Relaxed structures from a DFT study of Ti at the coincidence interface of Mo(110) with Ti-terminated TiN(111)

They can include metastable forms and reference structures, such as a clean host or a free molecule. Learned potentials proposed many of the starting structures, and made any amorphous part.

A slab (Mo83N39Ti53, net moment 8.1 μB), relaxed in r2SCAN with the first 40 atoms held:
175
Lattice="7.2762 2.5725 0 -1.819 12.8626 0 0 0 33.65" pbc="T T F"
N 1.835 0.884 12.577
N 0.319 3.456 12.578
N 3.259 3.461 12.578
N 6.189 3.461 12.577
N 1.681 6.017 12.583
N 4.643 6.024 12.578
N 0.082 8.575 12.595
N 3.031 8.578 12.595
N 5.992 8.583 12.59
N -1.424 11.161 12.583
N 1.496 11.155 12.588
N 4.421 11.15 12.592
N 2.935 13.741 12.579
Ti 1.846 2.611 13.77
Ti 4.768 2.605 13.777
Ti 0.226 5.182 13.75
Ti 3.209 5.189 13.752
Ti 6.176 5.189 13.76
Ti 1.546 7.737 13.759
Ti 4.521 7.745 13.751
Ti -0.001 10.304 13.781
Ti 2.92 10.304 13.777
Ti 5.861 10.306 13.769
Ti -1.424 12.889 13.78
Ti 1.472 12.885 13.781
Ti 4.369 12.88 13.781
Mo 1.382 1.33 16.116
Mo 5.931 3.897 16.137
Mo -0.294 6.532 16.12
Mo 2.426 6.517 16.117
Mo 5.132 6.501 16.129
Mo -1.203 9.114 16.118
Mo 1.534 9.121 16.127
Mo 4.26 9.118 16.127
Mo 0.562 11.66 16.099
Mo 3.323 11.675 16.106
Mo 2.311 14.204 16.103
Mo 5.072 14.217 16.098
Mo 0.544 3.909 16.151
Mo 3.229 3.897 16.155
Ti 1.795 2.604 6.5
Ti 4.732 2.603 6.5
Ti 0.252 5.179 6.499
Ti 3.193 5.178 6.499
Ti 6.132 5.177 6.5
Ti 1.647 7.751 6.5
Ti 4.588 7.751 6.499
Ti 0.105 10.322 6.502
Ti 3.043 10.323 6.502
Ti 5.983 10.323 6.501
Ti -1.427 12.893 6.501
Ti 1.509 12.894 6.502
Ti 4.445 12.894 6.502
N 0.342 1.745 7.635
N 3.278 1.745 7.637
N 1.742 4.319 7.633
N 4.68 4.319 7.634
N 0.196 6.888 7.636
N 3.137 6.89 7.635
N 6.078 6.891 7.634
N 1.591 9.459 7.639
N 4.531 9.46 7.637
N 0.055 12.033 7.64
N 2.991 12.032 7.64
N 5.929 12.031 7.64
N 4.395 14.606 7.638
Ti 1.824 0.884 8.855
Ti 0.289 3.459 8.851
Ti 3.228 3.459 8.852
Ti 6.165 3.458 8.854
Ti 1.683 6.03 8.852
Ti 4.625 6.031 8.851
Ti 0.136 8.598 8.857
Ti 3.076 8.599 8.855
Ti 6.017 8.601 8.854
Ti -1.401 11.171 8.857
Ti 1.536 11.17 8.857
Ti 4.473 11.169 8.858
Ti 2.94 13.745 8.856
N 1.789 2.6 10.114
N 4.723 2.6 10.116
N 0.242 5.168 10.114
N 3.186 5.169 10.113
N 6.127 5.171 10.112
N 1.625 7.738 10.118
N 4.571 7.739 10.115
N 0.079 10.311 10.122
N 3.017 10.31 10.122
N 5.958 10.31 10.121
N -1.441 12.889 10.117
N 1.49 12.887 10.12
N 4.422 12.885 10.121
Ti 0.354 1.743 11.386
Ti 3.289 1.742 11.386
Ti 1.744 4.31 11.38
Ti 4.69 4.313 11.383
Ti 0.168 6.868 11.377
Ti 3.118 6.873 11.375
Ti 6.07 6.878 11.376
Ti 1.562 9.44 11.381
Ti 4.5 9.439 11.379
Ti 0.05 12.024 11.383
Ti 2.976 12.02 11.382
Ti 5.905 12.016 11.381
Ti 4.4 14.601 11.385
Mo -0.368 2.644 18.348
Mo 2.363 2.639 18.343
Mo 5.092 2.642 18.328
Mo 0.578 7.797 18.343
Mo -0.344 10.373 18.316
Mo 2.39 10.373 18.324
Mo 5.123 10.372 18.329
Mo -1.272 12.934 18.322
Mo 1.462 12.939 18.316
Mo 4.196 12.944 18.316
Mo 1.465 5.223 18.367
Mo 4.184 5.222 18.365
Mo 3.303 7.796 18.356
Mo 6.024 7.798 18.369
Mo 5.105 14.225 20.548
Mo 1.463 1.36 20.556
Mo 0.561 3.932 20.571
Mo 3.287 3.93 20.566
Mo 6.013 3.929 20.564
Mo -0.353 6.51 20.565
Mo 2.376 6.513 20.574
Mo 5.107 6.505 20.57
Mo -1.257 9.082 20.562
Mo 1.471 9.085 20.563
Mo 4.197 9.085 20.567
Mo 0.561 11.652 20.554
Mo 3.291 11.653 20.556
Mo 2.375 14.22 20.558
Mo -0.35 2.648 22.796
Mo 2.378 2.647 22.795
Mo 5.107 2.645 22.792
Mo 1.47 5.225 22.798
Mo 4.199 5.222 22.798
Mo 0.564 7.802 22.804
Mo 3.291 7.795 22.797
Mo 6.019 7.8 22.802
Mo -0.355 10.369 22.788
Mo 2.377 10.368 22.791
Mo 5.11 10.367 22.793
Mo -1.262 12.932 22.796
Mo 1.465 12.938 22.789
Mo 4.192 12.933 22.797
Mo 1.469 1.362 25.025
Mo 0.559 3.933 25.036
Mo 3.289 3.933 25.034
Mo 6.02 3.933 25.032
Mo -0.357 6.503 25.029
Mo 2.376 6.506 25.038
Mo 5.108 6.505 25.031
Mo -1.261 9.082 25.03
Mo 1.462 9.079 25.025
Mo 0.573 11.646 25.048
Mo 3.291 11.658 25.022
Mo 2.38 14.226 25.03
Mo 5.112 14.23 25.023
Mo 4.181 9.09 25.053
Mo 4.19 12.919 27.15
Mo -0.346 2.648 27.155
Mo 5.128 2.646 27.155
Mo 2.385 2.656 27.152
Mo 1.451 5.224 27.155
Mo 4.198 5.213 27.152
Mo 0.561 7.815 27.151
Mo 3.299 7.758 27.158
Mo 6.013 7.791 27.164
Mo -0.388 10.376 27.157
Mo 5.139 10.358 27.157
Mo -1.256 12.941 27.163
Mo 1.456 12.975 27.157
Ti 2.375 10.368 27.262

A slab (Mo83N39Ti53, net moment 8.1 μB), relaxed in r2SCAN with the first 40 atoms held:
175
Lattice="7.2762 2.5725 0 -1.819 12.8626 0 0 0 33.65" pbc="T T F"
N 1.835 0.884 12.577
N 0.319 3.456 12.578
N 3.259 3.461 12.578
N 6.189 3.461 12.577
N 1.681 6.017 12.583
N 4.643 6.024 12.578
N 0.082 8.575 12.595
N 3.031 8.578 12.595
N 5.992 8.583 12.59
N -1.424 11.161 12.583
N 1.496 11.155 12.588
N 4.421 11.15 12.592
N 2.935 13.741 12.579
Ti 1.846 2.611 13.77
Ti 4.768 2.605 13.777
Ti 0.226 5.182 13.75
Ti 3.209 5.189 13.752
Ti 6.176 5.189 13.76
Ti 1.546 7.737 13.759
Ti 4.521 7.745 13.751
Ti -0.001 10.304 13.781
Ti 2.92 10.304 13.777
Ti 5.861 10.306 13.769
Ti -1.424 12.889 13.78
Ti 1.472 12.885 13.781
Ti 4.369 12.88 13.781
Mo 1.382 1.33 16.116
Mo 5.931 3.897 16.137
Mo -0.294 6.532 16.12
Mo 2.426 6.517 16.117
Mo 5.132 6.501 16.129
Mo -1.203 9.114 16.118
Mo 1.534 9.121 16.127
Mo 4.26 9.118 16.127
Mo 0.562 11.66 16.099
Mo 3.323 11.675 16.106
Mo 2.311 14.204 16.103
Mo 5.072 14.217 16.098
Mo 0.544 3.909 16.151
Mo 3.229 3.897 16.155
Ti 1.794 2.604 6.5
Ti 4.732 2.603 6.501
Ti 0.252 5.179 6.499
Ti 3.193 5.178 6.499
Ti 6.132 5.177 6.5
Ti 1.647 7.751 6.5
Ti 4.588 7.751 6.499
Ti 0.105 10.322 6.502
Ti 3.043 10.323 6.502
Ti 5.983 10.323 6.501
Ti -1.427 12.893 6.501
Ti 1.509 12.894 6.502
Ti 4.445 12.894 6.502
N 0.342 1.745 7.635
N 3.278 1.745 7.637
N 1.742 4.319 7.633
N 4.68 4.318 7.634
N 0.195 6.889 7.636
N 3.137 6.89 7.635
N 6.078 6.891 7.634
N 1.591 9.459 7.639
N 4.531 9.46 7.637
N 0.055 12.033 7.64
N 2.991 12.032 7.64
N 5.929 12.031 7.64
N 4.395 14.606 7.638
Ti 1.824 0.884 8.855
Ti 0.289 3.459 8.851
Ti 3.228 3.459 8.852
Ti 6.165 3.458 8.854
Ti 1.683 6.029 8.852
Ti 4.625 6.031 8.851
Ti 0.136 8.598 8.857
Ti 3.076 8.599 8.855
Ti 6.017 8.601 8.854
Ti -1.401 11.171 8.857
Ti 1.536 11.17 8.857
Ti 4.473 11.169 8.858
Ti 2.94 13.745 8.856
N 1.789 2.6 10.114
N 4.723 2.6 10.116
N 0.242 5.168 10.114
N 3.186 5.169 10.113
N 6.127 5.171 10.113
N 1.625 7.738 10.118
N 4.571 7.739 10.115
N 0.079 10.311 10.122
N 3.017 10.31 10.122
N 5.958 10.31 10.121
N -1.441 12.889 10.118
N 1.49 12.887 10.12
N 4.422 12.885 10.121
Ti 0.354 1.742 11.386
Ti 3.289 1.742 11.386
Ti 1.744 4.31 11.38
Ti 4.69 4.313 11.383
Ti 0.168 6.869 11.377
Ti 3.118 6.873 11.375
Ti 6.07 6.878 11.376
Ti 1.562 9.44 11.381
Ti 4.5 9.439 11.379
Ti 0.05 12.024 11.383
Ti 2.976 12.02 11.382
Ti 5.905 12.016 11.381
Ti 4.399 14.601 11.385
Mo -0.368 2.646 18.349
Mo 2.361 2.642 18.341
Mo 5.092 2.641 18.332
Mo 0.579 7.797 18.342
Mo -0.345 10.373 18.316
Mo 2.389 10.374 18.324
Mo 5.124 10.371 18.329
Mo -1.272 12.935 18.323
Mo 1.461 12.94 18.317
Mo 4.196 12.944 18.315
Mo 1.465 5.225 18.369
Mo 4.184 5.221 18.364
Mo 3.304 7.796 18.357
Mo 6.023 7.797 18.368
Mo 1.46 1.361 20.559
Mo 0.559 3.932 20.572
Mo 3.285 3.932 20.568
Mo 6.01 3.929 20.569
Mo -0.352 6.513 20.568
Mo 2.378 6.511 20.573
Mo 5.107 6.507 20.574
Mo -1.254 9.083 20.556
Mo 1.471 9.085 20.562
Mo 4.197 9.086 20.566
Mo 0.563 11.655 20.556
Mo 3.294 11.653 20.552
Mo 2.373 14.223 20.555
Mo 5.107 14.223 20.552
Mo 2.381 2.648 22.799
Mo -0.349 2.653 22.798
Mo 5.112 2.652 22.783
Mo 1.467 5.225 22.799
Mo 4.2 5.223 22.802
Mo 0.56 7.796 22.802
Mo 3.288 7.797 22.803
Mo 6.016 7.798 22.804
Mo -0.352 10.364 22.787
Mo 2.376 10.369 22.793
Mo 5.109 10.367 22.793
Mo -1.259 12.938 22.789
Mo 1.465 12.935 22.779
Mo 4.195 12.94 22.791
Mo 1.462 1.363 25.029
Mo 0.566 3.937 25.041
Mo 3.29 3.942 25.032
Mo 6.026 3.928 25.036
Mo -0.352 6.511 25.042
Mo 2.383 6.503 25.044
Mo 5.115 6.505 25.042
Mo -1.267 9.082 25.035
Mo 1.459 9.088 25.038
Mo 4.19 9.091 25.042
Mo 3.287 11.648 25.026
Mo 0.552 11.661 25.03
Ti 2.38 14.225 25.012
Mo 5.116 14.225 25.026
Mo 2.403 2.639 27.143
Mo 4.176 12.951 27.142
Mo -0.341 2.654 27.17
Mo 5.126 2.664 27.173
Mo 1.472 5.222 27.165
Mo 4.219 5.217 27.162
Mo 0.551 7.797 27.16
Mo 3.286 7.797 27.156
Mo 6.021 7.796 27.16
Mo -0.357 10.365 27.168
Mo 2.357 10.376 27.161
Mo 5.101 10.373 27.163
Mo -1.257 12.94 27.165
Mo 1.455 12.925 27.171

A slab (Mo84N39Ti53, net moment 8.1 μB), relaxed in r2SCAN with the first 40 atoms held:
176
Lattice="7.2762 2.5725 0 -1.819 12.8626 0 0 0 33.65" pbc="T T F"
N 1.835 0.884 12.577
N 0.319 3.456 12.578
N 3.259 3.461 12.578
N 6.189 3.461 12.577
N 1.681 6.017 12.583
N 4.643 6.024 12.578
N 0.082 8.575 12.595
N 3.031 8.578 12.595
N 5.992 8.583 12.59
N -1.424 11.161 12.583
N 1.496 11.155 12.588
N 4.421 11.15 12.592
N 2.935 13.741 12.579
Ti 1.846 2.611 13.77
Ti 4.768 2.605 13.777
Ti 0.226 5.182 13.75
Ti 3.209 5.189 13.752
Ti 6.176 5.189 13.76
Ti 1.546 7.737 13.759
Ti 4.521 7.745 13.751
Ti -0.001 10.304 13.781
Ti 2.92 10.304 13.777
Ti 5.861 10.306 13.769
Ti -1.424 12.889 13.78
Ti 1.472 12.885 13.781
Ti 4.369 12.88 13.781
Mo 1.382 1.33 16.116
Mo 5.931 3.897 16.137
Mo -0.294 6.532 16.12
Mo 2.426 6.517 16.117
Mo 5.132 6.501 16.129
Mo -1.203 9.114 16.118
Mo 1.534 9.121 16.127
Mo 4.26 9.118 16.127
Mo 0.562 11.66 16.099
Mo 3.323 11.675 16.106
Mo 2.311 14.204 16.103
Mo 5.072 14.217 16.098
Mo 0.544 3.909 16.151
Mo 3.229 3.897 16.155
Ti -1.365 11.209 4.432
Ti 1.792 2.598 6.489
Ti 4.761 2.582 6.482
Ti 0.248 5.184 6.491
Ti 3.195 5.179 6.488
Ti 6.136 5.173 6.492
Ti 1.641 7.752 6.492
Ti 4.593 7.752 6.489
Ti 0.071 10.344 6.528
Ti 3.036 10.326 6.491
Ti 5.983 10.354 6.483
Ti -1.425 12.857 6.53
Ti 1.482 12.873 6.479
Ti 4.47 12.913 6.527
N 3.282 1.739 7.614
N 0.341 1.76 7.636
N 1.743 4.316 7.622
N 4.682 4.311 7.619
N 0.191 6.892 7.625
N 3.136 6.891 7.624
N 6.078 6.889 7.627
N 1.603 9.452 7.637
N 4.531 9.465 7.621
N 2.973 12.027 7.63
N 0.056 12.033 7.679
N 5.927 12.032 7.673
N 4.394 14.604 7.676
Ti 0.292 3.466 8.846
Ti 3.231 3.456 8.839
Ti 1.684 6.031 8.844
Ti 4.625 6.027 8.842
Ti 3.082 8.596 8.848
Ti 6.017 8.606 8.846
Ti 1.825 0.896 8.853
Ti 6.164 3.468 8.855
Ti 0.143 8.591 8.859
Ti -1.404 11.17 8.908
Ti 1.541 11.161 8.86
Ti 4.462 11.165 8.854
Ti 2.926 13.737 8.852
N 1.79 2.605 10.112
N 4.722 2.599 10.112
N 0.242 5.172 10.11
N 3.187 5.168 10.106
N 6.127 5.176 10.111
N 1.629 7.735 10.116
N 4.574 7.738 10.111
N 0.082 10.306 10.133
N 3.017 10.304 10.123
N 5.957 10.31 10.118
N -1.441 12.896 10.126
N 1.486 12.886 10.121
N 4.415 12.882 10.129
Ti 0.354 1.741 11.383
Ti 3.289 1.744 11.385
Ti 1.744 4.31 11.377
Ti 4.689 4.314 11.381
Ti 0.168 6.866 11.376
Ti 3.118 6.873 11.372
Ti 6.07 6.878 11.373
Ti 1.561 9.44 11.379
Ti 4.5 9.438 11.377
Ti 0.052 12.025 11.386
Ti 2.98 12.022 11.38
Ti 5.905 12.012 11.384
Ti 4.397 14.602 11.388
Mo 2.362 2.641 18.341
Mo 5.093 2.641 18.331
Mo 0.579 7.797 18.343
Mo -0.346 10.374 18.319
Mo 2.39 10.373 18.323
Mo 5.124 10.372 18.331
Mo -1.272 12.935 18.322
Mo 1.461 12.94 18.317
Mo 4.195 12.944 18.316
Mo -0.367 2.645 18.351
Mo 1.465 5.224 18.371
Mo 4.184 5.221 18.363
Mo 3.304 7.796 18.357
Mo 6.023 7.797 18.369
Mo 1.462 1.359 20.56
Mo 0.561 3.932 20.572
Mo 3.287 3.93 20.569
Mo 6.012 3.93 20.565
Mo -0.352 6.513 20.569
Mo 2.378 6.511 20.572
Mo 5.108 6.507 20.573
Mo -1.256 9.084 20.556
Mo 1.471 9.085 20.561
Mo 4.197 9.086 20.565
Mo 0.561 11.653 20.552
Mo 3.291 11.654 20.553
Mo 2.373 14.223 20.556
Mo 5.105 14.224 20.553
Mo -0.35 2.649 22.802
Mo 2.379 2.649 22.799
Mo 5.108 2.648 22.796
Mo 1.469 5.223 22.801
Mo 4.198 5.223 22.802
Mo 0.559 7.796 22.798
Mo 3.288 7.796 22.799
Mo 6.017 7.796 22.8
Mo -0.351 10.367 22.791
Mo 2.378 10.368 22.793
Mo 5.107 10.369 22.796
Mo -1.259 12.938 22.794
Mo 1.469 12.938 22.792
Mo 4.197 12.939 22.791
Mo 1.47 1.361 25.035
Mo 0.56 3.934 25.041
Mo 3.29 3.934 25.039
Mo 6.018 3.934 25.037
Mo -0.352 6.51 25.04
Mo 2.377 6.509 25.041
Mo 5.107 6.508 25.041
Mo -1.261 9.083 25.035
Mo 1.467 9.084 25.036
Mo 4.195 9.083 25.038
Mo 0.559 11.654 25.032
Mo 3.287 11.655 25.033
Mo 2.379 14.225 25.034
Mo 5.107 14.226 25.033
Mo -0.346 2.65 27.163
Mo 2.382 2.649 27.163
Mo 5.11 2.649 27.162
Mo 1.47 5.223 27.163
Mo 4.2 5.223 27.163
Mo 0.556 7.796 27.162
Mo 3.286 7.796 27.162
Mo 6.016 7.796 27.163
Mo -0.353 10.368 27.161
Mo 2.375 10.368 27.161
Mo 5.103 10.369 27.162
Mo -1.258 12.939 27.161
Mo 1.469 12.939 27.161
Mo 4.196 12.939 27.161

A slab (Mo84N39Ti53, net moment 3.8 μB), relaxed in r2SCAN with the first 40 atoms held:
176
Lattice="7.2762 2.5725 0 -1.819 12.8626 0 0 0 33.65" pbc="T T F"
N 1.835 0.884 12.577
N 0.319 3.456 12.578
N 3.259 3.461 12.578
N 6.189 3.461 12.577
N 1.681 6.017 12.583
N 4.643 6.024 12.578
N 0.082 8.575 12.595
N 3.031 8.578 12.595
N 5.992 8.583 12.59
N -1.424 11.161 12.583
N 1.496 11.155 12.588
N 4.421 11.15 12.592
N 2.935 13.741 12.579
Ti 1.846 2.611 13.77
Ti 4.768 2.605 13.777
Ti 0.226 5.182 13.75
Ti 3.209 5.189 13.752
Ti 6.176 5.189 13.76
Ti 1.546 7.737 13.759
Ti 4.521 7.745 13.751
Ti -0.001 10.304 13.781
Ti 2.92 10.304 13.777
Ti 5.861 10.306 13.769
Ti -1.424 12.889 13.78
Ti 1.472 12.885 13.781
Ti 4.369 12.88 13.781
Mo 1.382 1.33 16.116
Mo 5.931 3.897 16.137
Mo -0.294 6.532 16.12
Mo 2.426 6.517 16.117
Mo 5.132 6.501 16.129
Mo -1.203 9.114 16.118
Mo 1.534 9.121 16.127
Mo 4.26 9.118 16.127
Mo 0.562 11.66 16.099
Mo 3.323 11.675 16.106
Mo 2.311 14.204 16.103
Mo 5.072 14.217 16.098
Mo 0.544 3.909 16.151
Mo 3.229 3.897 16.155
Ti -1.351 11.193 4.434
Ti 1.791 2.598 6.489
Ti 4.763 2.581 6.477
Ti 0.249 5.186 6.491
Ti 3.195 5.179 6.483
Ti 6.136 5.173 6.492
Ti 1.642 7.753 6.491
Ti 4.594 7.75 6.487
Ti 0.072 10.342 6.54
Ti 3.035 10.328 6.49
Ti 5.982 10.358 6.477
Ti -1.425 12.858 6.535
Ti 1.482 12.869 6.474
Ti 4.469 12.912 6.534
N 3.281 1.739 7.612
N 0.342 1.759 7.634
N 1.742 4.317 7.62
N 4.682 4.311 7.617
N 0.191 6.893 7.624
N 3.137 6.891 7.622
N 6.079 6.89 7.626
N 1.603 9.451 7.636
N 4.531 9.464 7.619
N 2.974 12.026 7.631
N 0.056 12.033 7.682
N 5.926 12.032 7.677
N 4.395 14.604 7.676
Ti 0.292 3.465 8.846
Ti 3.231 3.457 8.838
Ti 1.685 6.03 8.843
Ti 4.625 6.029 8.841
Ti 3.08 8.596 8.847
Ti 6.017 8.606 8.844
Ti 1.825 0.895 8.855
Ti 6.164 3.467 8.856
Ti 0.143 8.591 8.861
Ti -1.404 11.17 8.908
Ti 1.542 11.162 8.862
Ti 4.464 11.163 8.856
Ti 2.925 13.738 8.852
N 1.79 2.606 10.111
N 4.721 2.6 10.111
N 0.242 5.171 10.11
N 3.187 5.168 10.106
N 6.127 5.176 10.11
N 1.629 7.734 10.116
N 4.574 7.738 10.11
N 0.082 10.305 10.134
N 3.018 10.303 10.124
N 5.957 10.309 10.118
N -1.441 12.896 10.126
N 1.486 12.886 10.121
N 4.414 12.882 10.129
Ti 0.354 1.741 11.384
Ti 3.289 1.744 11.385
Ti 1.744 4.31 11.376
Ti 4.688 4.314 11.38
Ti 0.169 6.866 11.375
Ti 3.118 6.873 11.372
Ti 6.069 6.878 11.373
Ti 1.561 9.44 11.38
Ti 4.5 9.438 11.377
Ti 0.052 12.025 11.386
Ti 2.979 12.021 11.381
Ti 5.905 12.012 11.385
Ti 4.397 14.602 11.388
Mo 2.362 2.641 18.341
Mo 5.093 2.641 18.331
Mo 0.579 7.797 18.343
Mo -0.346 10.374 18.319
Mo 2.39 10.373 18.323
Mo 5.124 10.372 18.331
Mo -1.271 12.935 18.322
Mo 1.461 12.94 18.317
Mo 4.195 12.944 18.316
Mo -0.368 2.645 18.351
Mo 1.465 5.224 18.371
Mo 4.184 5.221 18.363
Mo 3.304 7.796 18.357
Mo 6.023 7.797 18.369
Mo 1.462 1.359 20.56
Mo 0.561 3.932 20.572
Mo 3.287 3.93 20.569
Mo 6.012 3.93 20.565
Mo -0.352 6.513 20.569
Mo 2.378 6.511 20.572
Mo 5.108 6.507 20.573
Mo -1.256 9.084 20.556
Mo 1.471 9.085 20.561
Mo 4.197 9.086 20.565
Mo 0.561 11.653 20.552
Mo 3.291 11.654 20.553
Mo 2.373 14.223 20.556
Mo 5.105 14.224 20.553
Mo -0.35 2.649 22.802
Mo 2.379 2.649 22.799
Mo 5.108 2.648 22.796
Mo 1.469 5.223 22.801
Mo 4.198 5.223 22.802
Mo 0.559 7.796 22.798
Mo 3.288 7.796 22.799
Mo 6.017 7.796 22.8
Mo -0.351 10.367 22.791
Mo 2.378 10.368 22.793
Mo 5.107 10.369 22.796
Mo -1.259 12.938 22.794
Mo 1.469 12.938 22.792
Mo 4.197 12.939 22.791
Mo 1.47 1.361 25.035
Mo 0.56 3.935 25.041
Mo 3.29 3.934 25.039
Mo 6.018 3.934 25.037
Mo -0.352 6.51 25.04
Mo 2.377 6.509 25.041
Mo 5.107 6.508 25.041
Mo -1.261 9.083 25.035
Mo 1.467 9.084 25.036
Mo 4.195 9.083 25.038
Mo 0.559 11.654 25.032
Mo 3.287 11.655 25.033
Mo 2.379 14.225 25.034
Mo 5.107 14.226 25.033
Mo -0.346 2.65 27.163
Mo 2.382 2.649 27.163
Mo 5.11 2.649 27.162
Mo 1.47 5.223 27.163
Mo 4.2 5.223 27.163
Mo 0.556 7.796 27.162
Mo 3.286 7.796 27.162
Mo 6.016 7.796 27.163
Mo -0.353 10.368 27.161
Mo 2.375 10.368 27.161
Mo 5.104 10.369 27.162
Mo -1.258 12.939 27.161
Mo 1.469 12.939 27.161
Mo 4.196 12.94 27.161
